Relaxed crystal structures

KHgSb (P-6m2), relaxed in r2SCAN+rVV10:
{"group": "P-6m2", "cell": {"a": 4.791, "c": 5.172}, "sites": [["K", "1a", 0, 0, 0], ["Hg", "1d", "1/3", "2/3", 0.5], ["Sb", "1f", "2/3", "1/3", 0.5]]}

Cs2Hg2BiSb (Pmm2), relaxed in r2SCAN+rVV10:
{"group": "Pmm2", "cell": {"a": 4.914, "b": 5.815, "c": 8.538}, "sites": [["Cs", "1a", 0, 0, 0.331], ["Cs", "1c", 0.5, 0, 0.8351], ["Sb", "1b", 0, 0.5, 0.0014], ["Hg", "1d", 0.5, 0.5, 0.1605], ["Bi", "1d", 0.5, 0.5, 0.4985], ["Hg", "1b", 0, 0.5, 0.6737]]}

KZnSb (P-6m2), relaxed in r2SCAN+rVV10:
{"group": "P-6m2", "cell": {"a": 4.492, "c": 5.286}, "sites": [["K", "1a", 0, 0, 0], ["Zn", "1d", "1/3", "2/3", 0.5], ["Sb", "1f", "2/3", "1/3", 0.5]]}

Cs2Cd2BiSb (Pmm2), relaxed in r2SCAN+rVV10:
{"group": "Pmm2", "cell": {"a": 4.898, "b": 5.902, "c": 8.497}, "sites": [["Cs", "1a", 0, 0, 0.331], ["Cs", "1c", 0.5, 0, 0.8347], ["Sb", "1b", 0, 0.5, 0.0007], ["Cd", "1d", 0.5, 0.5, 0.1607], ["Bi", "1d", 0.5, 0.5, 0.4985], ["Cd", "1b", 0, 0.5, 0.6721]]}

Cs2Hg2BiSb (Imm2), relaxed in r2SCAN+rVV10:
{"group": "Imm2", "cell": {"a": 4.915, "b": 11.629, "c": 8.535}, "sites": [["Cs", "4d", 0, 0.2501, 0.333], ["Sb", "2a", 0, 0, 0.0016], ["Hg", "2b", 0, 0.5, 0.66], ["Bi", "2b", 0, 0.5, 0.9982], ["Hg", "2a", 0, 0, 0.6738]]}
